Relaxed structures from a DFT study of these cases:
- interstitial O in TiN (Fm-3m)
- a neutral N vacancy in TiN (Fm-3m)
- O trapped at a vacancy of N in TiN (Fm-3m)
- a neutral Ti vacancy in TiN (Fm-3m)
- O trapped at a vacancy of Ti in TiN (Fm-3m)
- O migration by the interstitial mechanism in TiN (Fm-3m)

They can include metastable forms, forms that only their symmetry keeps from distorting, and reference structures, such as a clean host or a free molecule. Many lattices were held, and may come from another functional. Learned potentials proposed many of the starting structures, and made any amorphous part.

A supercell (64 N, 1 O and 64 Ti atoms), relaxed in r2SCAN:
129
Lattice="0 8.4819 8.4819 8.4819 0 8.4819 8.4819 8.4819 0" pbc="T T T"
N 1.937 1.937 1.937
N 4.419 4.419 1.947
N 6.382 6.382 2.116
N 8.462 8.462 2.117
O 3.175 3.175 3.176
N 6.349 4.242 4.243
Ti 8.489 4.245 4.246
N 4.242 6.35 4.243
Ti 6.369 6.369 4.238
N 8.483 6.359 4.244
Ti 10.598 6.356 4.246
Ti 4.245 8.49 4.246
N 6.359 8.483 4.244
Ti 8.471 8.471 4.24
N 10.601 8.49 4.244
Ti 6.355 10.598 4.246
N 8.489 10.601 4.244
Ti 4.27 4.271 4.271
Ti 10.566 10.566 4.279
N 4.419 1.947 4.421
N 1.946 4.42 4.42
N 6.382 2.115 6.383
N 4.242 4.242 6.351
Ti 6.369 4.237 6.37
N 8.483 4.243 6.359
Ti 10.598 4.245 6.356
N 2.115 6.382 6.383
Ti 4.237 6.369 6.37
N 6.365 6.366 6.366
Ti 8.477 6.365 6.366
N 10.599 6.359 6.359
N 4.243 8.483 6.359
Ti 6.365 8.478 6.366
N 8.479 8.479 6.364
Ti 10.604 8.471 6.371
N 12.728 8.463 6.381
Ti 4.245 10.599 6.356
N 6.358 10.599 6.359
Ti 8.471 10.604 6.372
N 10.599 10.6 6.353
Ti 12.733 10.589 6.396
N 8.463 12.728 6.381
Ti 10.589 12.733 6.396
N 8.462 2.117 8.463
Ti 4.245 4.245 8.491
N 6.358 4.243 8.484
Ti 8.471 4.24 8.472
N 10.601 4.244 8.49
N 4.243 6.359 8.484
Ti 6.366 6.366 8.479
N 8.479 6.364 8.479
Ti 10.603 6.371 8.471
N 12.728 6.38 8.464
N 2.116 8.462 8.463
Ti 4.24 8.471 8.472
N 6.363 8.479 8.479
Ti 8.477 8.477 8.478
N 10.601 8.485 8.486
Ti 12.724 8.489 8.49
N 14.841 8.483 8.484
N 4.243 10.601 8.49
Ti 6.371 10.604 8.471
N 8.485 10.601 8.486
Ti 10.597 10.598 8.486
N 12.721 10.605 8.494
Ti 14.836 10.6 8.491
N 6.38 12.728 8.464
Ti 8.488 12.725 8.49
N 10.605 12.721 8.494
N 8.483 14.841 8.484
Ti 10.599 14.836 8.491
Ti 6.355 4.245 10.599
N 8.489 4.244 10.602
Ti 10.567 4.277 10.567
Ti 4.245 6.355 10.599
N 6.358 6.359 10.6
Ti 8.471 6.37 10.604
N 10.599 6.352 10.6
Ti 12.733 6.395 10.589
N 4.243 8.49 10.602
Ti 6.37 8.472 10.605
N 8.484 8.485 10.602
Ti 10.597 8.486 10.598
N 12.721 8.493 10.606
Ti 14.835 8.491 10.601
Ti 4.277 10.567 10.566
N 6.352 10.6 10.6
Ti 8.485 10.598 10.598
N 10.604 10.604 10.605
Ti 12.726 10.598 10.599
N 14.832 10.605 10.605
Ti 16.932 10.593 10.593
Ti 6.394 12.733 10.59
N 8.493 12.721 10.606
Ti 10.598 12.726 10.599
N 12.721 12.721 10.605
Ti 8.49 14.836 10.6
N 10.604 14.832 10.605
Ti 10.593 16.932 10.594
N 8.463 6.38 12.729
Ti 10.589 6.395 12.734
N 6.38 8.463 12.729
Ti 8.488 8.489 12.725
N 10.605 8.494 12.722
Ti 6.394 10.589 12.734
N 8.493 10.605 12.722
Ti 10.598 10.598 12.727
N 12.721 10.604 12.722
N 10.604 12.721 12.722
Ti 12.725 12.726 12.726
N 14.832 12.72 12.721
Ti 16.933 12.737 12.737
N 12.72 14.833 12.721
Ti 14.838 14.839 12.727
Ti 12.736 16.933 12.737
N 8.483 8.483 14.842
Ti 10.6 8.491 14.836
Ti 8.49 10.6 14.836
N 10.604 10.605 14.832
N 12.72 12.72 14.833
Ti 14.838 12.726 14.839
Ti 12.726 14.838 14.839
N 14.842 14.842 14.842
Ti 16.958 14.851 14.852
Ti 14.851 16.959 14.852
Ti 10.592 10.593 16.931
Ti 12.736 12.737 16.933
Ti 14.851 14.852 16.959
Ti 16.956 16.957 16.958

A supercell (63 N, 1 O and 64 Ti atoms), relaxed in r2SCAN:
128
Lattice="0 8.4819 8.4819 8.4819 0 8.4819 8.4819 8.4819 0" pbc="T T T"
Ti 0.006 0.007 0.007
Ti 4.234 4.233 0.007
O 2.122 2.121 2.12
N 4.232 4.231 2.119
Ti 6.357 4.25 2.119
Ti 4.25 6.357 2.119
N 6.361 6.361 2.121
Ti 8.472 6.364 2.122
Ti 6.365 8.472 2.122
N 8.49 8.49 2.121
Ti 4.233 0.007 4.235
N 4.233 2.12 4.232
Ti 6.357 2.118 4.25
Ti 0.007 4.233 4.235
N 2.12 4.232 4.232
Ti 4.233 4.233 4.234
N 6.363 4.241 4.242
Ti 2.119 6.358 4.25
N 4.241 6.362 4.242
Ti 6.361 6.362 4.248
N 8.481 6.36 4.242
Ti 10.603 6.364 4.248
N 6.36 8.481 4.242
Ti 8.489 8.489 4.235
N 10.602 8.488 4.235
Ti 6.364 10.602 4.248
N 8.488 10.602 4.235
Ti 10.601 10.601 4.329
Ti 4.25 2.119 6.358
N 6.361 2.12 6.362
Ti 8.472 2.122 6.366
N 4.241 4.241 6.363
Ti 6.361 4.248 6.362
N 8.481 4.242 6.361
Ti 10.602 4.248 6.364
Ti 2.119 4.25 6.358
N 2.12 6.361 6.362
Ti 4.248 6.36 6.362
N 6.361 6.361 6.362
Ti 8.475 6.36 6.361
N 10.602 6.361 6.362
Ti 2.121 8.472 6.365
N 4.242 8.481 6.361
Ti 6.36 8.474 6.361
N 8.48 8.481 6.362
Ti 10.602 8.474 6.359
N 12.723 8.481 6.363
Ti 4.248 10.603 6.364
N 6.361 10.602 6.362
Ti 8.474 10.602 6.359
N 10.603 10.603 6.371
N 8.48 12.723 6.363
Ti 6.365 2.12 8.473
N 8.49 2.12 8.491
N 6.36 4.242 8.481
Ti 8.488 4.233 8.489
N 10.602 4.234 8.489
Ti 2.121 6.365 8.473
N 4.242 6.36 8.481
Ti 6.36 6.361 8.476
N 8.48 6.361 8.481
Ti 10.602 6.359 8.475
N 12.723 6.362 8.481
N 2.119 8.489 8.491
Ti 4.233 8.489 8.489
N 6.361 8.481 8.481
Ti 8.489 8.489 8.489
N 10.603 8.48 8.481
Ti 12.715 8.489 8.489
N 14.841 8.481 8.481
N 4.234 10.602 8.489
Ti 6.358 10.601 8.475
N 8.48 10.603 8.481
Ti 10.6 10.6 8.461
N 12.723 10.602 8.482
N 6.362 12.723 8.481
Ti 8.489 12.715 8.489
N 10.602 12.723 8.482
Ti 12.715 12.715 8.489
N 8.481 14.841 8.481
Ti 6.364 4.248 10.603
N 8.489 4.234 10.602
Ti 10.601 4.329 10.602
Ti 4.248 6.363 10.603
N 6.361 6.361 10.603
Ti 8.474 6.358 10.602
N 10.603 6.37 10.603
N 4.234 8.488 10.603
Ti 6.359 8.474 10.602
N 8.48 8.48 10.604
Ti 10.6 8.46 10.601
N 12.723 8.481 10.603
Ti 4.329 10.602 10.602
N 6.37 10.603 10.603
Ti 8.46 10.601 10.601
N 10.602 10.602 10.603
Ti 12.744 10.604 10.604
N 14.834 10.601 10.602
Ti 16.875 10.603 10.603
N 8.481 12.723 10.603
Ti 10.604 12.744 10.604
N 12.724 12.724 10.601
N 10.601 14.834 10.602
Ti 10.602 16.876 10.602
N 8.48 6.362 12.724
N 6.362 8.481 12.724
Ti 8.489 8.489 12.716
N 10.602 8.481 12.723
Ti 12.715 8.489 12.716
N 8.481 10.602 12.724
Ti 10.604 10.603 12.744
N 12.724 10.601 12.724
Ti 8.489 12.715 12.716
N 10.601 12.724 12.724
Ti 12.714 12.714 12.716
N 14.843 12.723 12.724
N 12.723 14.843 12.724
Ti 14.843 14.844 12.729
N 8.481 8.481 14.842
N 10.601 10.601 14.834
N 12.723 12.723 14.844
Ti 14.843 12.73 14.844
Ti 12.729 14.843 14.845
N 14.843 14.843 14.843
Ti 16.956 14.842 14.843
Ti 14.843 16.956 14.843
Ti 10.603 10.604 16.877
Ti 14.843 14.844 16.957

A supercell (64 N, 1 O and 63 Ti atoms), relaxed in r2SCAN:
128
Lattice="0 8.4819 8.4819 8.4819 0 8.4819 8.4819 8.4819 0" pbc="T T T"
Ti 1.995 0 1.996
N 2.109 2.104 2.109
Ti 2.122 4.237 2.123
N 4.241 4.24 2.119
Ti 4.245 6.361 2.121
N 6.375 6.374 2.108
N 8.34 8.629 2.434
Ti 4.237 0.002 4.237
N 4.243 2.119 4.243
Ti 6.362 2.121 4.247
N 2.119 4.24 4.242
Ti 4.244 4.235 4.245
N 6.363 4.24 4.242
Ti 8.479 4.243 4.238
Ti 2.121 6.362 4.246
N 4.241 6.362 4.241
Ti 6.369 6.363 4.242
N 8.478 6.361 4.218
Ti 10.588 6.372 4.249
N 10.603 8.484 4.218
Ti 10.597 10.592 4.24
N 6.34 8.485 4.268
Ti 8.487 8.47 4.332
Ti 6.355 10.609 4.257
N 8.478 10.625 4.271
N 4.267 8.485 6.341
N 8.478 12.693 6.338
Ti 6.416 -0.001 6.416
Ti 4.247 2.121 6.362
N 6.367 2.113 6.368
Ti 8.482 2.068 6.415
N 4.242 4.24 6.363
Ti 6.362 4.233 6.362
N 8.482 4.233 6.363
N 2.108 6.374 6.375
Ti 4.242 6.362 6.37
N 6.364 6.353 6.364
Ti 8.478 6.351 6.38
N 10.601 6.362 6.359
Ti 12.72 6.359 6.363
Ti 6.372 8.476 6.372
N 8.49 8.474 6.402
Ti 10.609 8.485 6.385
N 12.731 8.483 6.361
Ti 4.257 10.61 6.355
N 6.366 10.597 6.366
Ti 8.484 10.588 6.375
N 10.61 10.6 6.362
Ti 6.357 12.709 6.357
Ti 10.598 12.719 6.368
N 2.433 8.628 8.341
N 8.332 14.527 8.332
Ti 6.414 2.067 8.483
Ti 10.564 2.114 8.463
N 8.491 2.178 8.491
Ti 4.237 4.242 8.479
N 6.363 4.233 8.482
N 10.603 4.241 8.482
Ti 12.715 4.248 8.479
Ti 8.48 4.281 8.481
N 4.217 6.361 8.479
Ti 6.379 6.352 8.479
N 8.49 6.367 8.49
Ti 10.609 6.355 8.472
N 12.722 6.361 8.483
Ti 14.849 6.399 8.463
Ti 4.332 8.47 8.488
N 6.402 8.474 8.49
Ti 8.489 8.472 8.489
N 10.595 8.472 8.491
Ti 12.68 8.483 8.479
N 14.783 8.471 8.491
N 4.271 10.625 8.478
Ti 6.374 10.588 8.485
N 8.488 10.562 8.488
Ti 10.61 10.581 8.48
N 12.73 10.601 8.481
Ti 8.492 12.631 8.493
N 6.338 12.693 8.478
N 10.602 12.744 8.479
Ti 10.481 14.962 8.482
O 9.228 16.211 9.229
Ti 8.482 14.962 10.481
Ti 8.462 2.114 10.563
N 8.481 4.241 10.603
Ti 4.248 6.372 10.588
N 6.359 6.362 10.601
Ti 8.473 6.355 10.609
N 10.601 6.362 10.601
N 4.217 8.484 10.603
Ti 6.385 8.486 10.609
N 8.491 8.472 10.595
Ti 10.605 8.49 10.606
N 12.721 8.481 10.602
Ti 14.853 8.503 10.568
Ti 4.239 10.592 10.597
N 6.361 10.6 10.61
Ti 8.479 10.581 10.611
N 10.601 10.602 10.601
Ti 12.723 10.604 10.605
N 14.832 10.613 10.606
Ti 6.368 12.719 10.599
N 8.479 12.744 10.602
Ti 10.592 12.715 10.593
N 12.719 12.724 10.598
Ti 14.84 12.722 10.602
N 10.643 14.802 10.644
Ti 8.479 4.249 12.716
Ti 6.362 6.359 12.721
N 8.482 6.361 12.723
N 6.36 8.483 12.731
Ti 8.479 8.483 12.681
N 10.602 8.481 12.721
Ti 12.721 8.484 12.721
N 8.481 10.601 12.731
Ti 10.605 10.604 12.723
N 12.719 10.602 12.72
N 10.598 12.724 12.72
Ti 12.721 12.726 12.721
N 14.842 12.724 12.721
N 12.721 14.847 12.721
N 8.49 8.47 14.784
N 10.606 10.614 14.833
Ti 10.601 12.722 14.84
N 12.72 12.725 14.842
N 14.831 14.84 14.831
Ti 8.462 6.398 14.85
Ti 10.567 8.502 14.853

A supercell (64 N, 1 O and 63 Ti atoms), relaxed in r2SCAN:
128
Lattice="0 8.4819 8.4819 8.4819 0 8.4819 8.4819 8.4819 0" pbc="T T T"
Ti 8.501 6.489 2.012
Ti 0.007 2.069 2.067
N 2.122 2.119 2.114
Ti 2.111 4.241 2.131
N 4.241 4.242 2.121
N 6.364 6.366 2.112
Ti 10.564 8.499 2.183
N 8.478 8.538 2.259
Ti 2.122 2.133 4.243
N 4.243 2.121 4.242
Ti 6.36 2.132 4.239
N 2.12 4.243 4.245
Ti 4.255 4.233 4.241
N 6.363 4.244 4.239
Ti 8.469 4.237 4.231
N 4.241 6.365 4.244
Ti 6.367 6.354 4.228
N 8.48 6.367 4.208
Ti 4.255 8.492 4.243
N 6.36 8.484 4.234
N 10.602 8.483 4.233
N 8.482 10.608 4.243
Ti 2.115 6.353 4.25
Ti 8.466 8.492 4.301
Ti 10.601 8.48 6.326
Ti 6.404 0.004 6.405
N 6.364 2.121 6.361
N 4.243 4.241 6.363
Ti 6.369 4.246 6.358
N 8.481 4.239 6.359
N 2.119 6.375 6.373
Ti 4.232 6.369 6.377
N 6.363 6.359 6.358
Ti 8.485 6.366 6.37
N 10.597 6.358 6.357
Ti 12.709 6.369 6.358
N 4.238 8.485 6.365
Ti 6.364 8.472 6.351
N 8.484 8.469 6.383
N 12.729 8.484 6.362
Ti 4.239 10.597 6.367
N 6.362 10.602 6.359
Ti 8.486 10.568 6.362
N 10.605 10.598 6.361
Ti 12.72 10.599 6.37
Ti 6.376 12.729 6.364
N 8.479 12.707 6.35
Ti 10.59 12.715 6.36
N 8.491 2.164 8.482
Ti 10.544 2.167 8.48
Ti 4.267 4.219 8.483
N 6.365 4.232 8.482
N 10.592 4.233 8.481
Ti 8.464 4.278 8.482
Ti 10.621 6.329 8.482
N 4.223 6.37 8.482
Ti 6.362 6.351 8.482
N 8.485 6.366 8.482
N 12.702 6.362 8.482
Ti 14.746 6.411 8.481
Ti 4.354 8.502 8.482
N 6.39 8.469 8.482
Ti 8.475 8.48 8.482
N 10.583 8.467 8.483
Ti 12.67 8.497 8.48
N 14.753 8.482 8.481
O 2.354 8.577 8.485
Ti 14.894 10.545 8.483
N 4.242 10.605 8.482
Ti 6.363 10.587 8.481
N 8.488 10.554 8.482
Ti 10.617 10.593 8.481
N 12.731 10.598 8.481
Ti 8.487 12.572 8.486
Ti 4.243 12.706 8.481
N 6.343 12.705 8.48
N 10.611 12.711 8.481
N 8.332 14.519 8.469
Ti 10.551 14.824 8.481
N 8.841 15.782 8.5
Ti 6.369 4.247 10.604
N 8.481 4.237 10.605
Ti 4.235 6.371 10.585
N 6.362 6.359 10.606
Ti 8.482 6.365 10.595
N 10.597 6.359 10.606
Ti 12.713 6.373 10.607
N 4.238 8.484 10.599
Ti 6.368 8.473 10.611
N 8.484 8.468 10.581
Ti 10.601 8.476 10.638
N 12.727 8.482 10.601
Ti 14.885 8.487 10.562
Ti 4.237 10.593 10.594
N 6.361 10.601 10.605
Ti 8.489 10.573 10.605
N 10.604 10.598 10.602
Ti 12.719 10.596 10.596
N 14.847 10.603 10.601
Ti 6.374 12.727 10.598
N 8.48 12.71 10.61
Ti 10.592 12.72 10.603
N 12.724 12.722 10.601
N 10.602 14.857 10.593
Ti 4.255 8.49 12.722
N 6.36 8.485 12.729
Ti 8.464 8.497 12.663
N 10.601 8.484 12.73
N 8.482 10.607 12.722
Ti 10.606 10.615 12.724
N 12.723 10.602 12.722
Ti 14.842 10.614 12.724
N 10.601 12.725 12.719
Ti 12.736 12.719 12.723
N 14.844 12.724 12.724
Ti 16.95 12.721 12.727
Ti 10.593 14.835 12.713
N 12.722 14.847 12.718
Ti 14.85 14.835 12.732
N 8.48 6.366 12.755
N 8.475 8.532 14.709
Ti 10.563 8.501 14.786
Ti 10.591 12.72 14.832
N 12.722 12.723 14.843
N 14.844 14.848 14.849
Ti 8.501 6.488 14.935
Ti 8.488 10.551 14.892
N 10.603 10.602 14.85
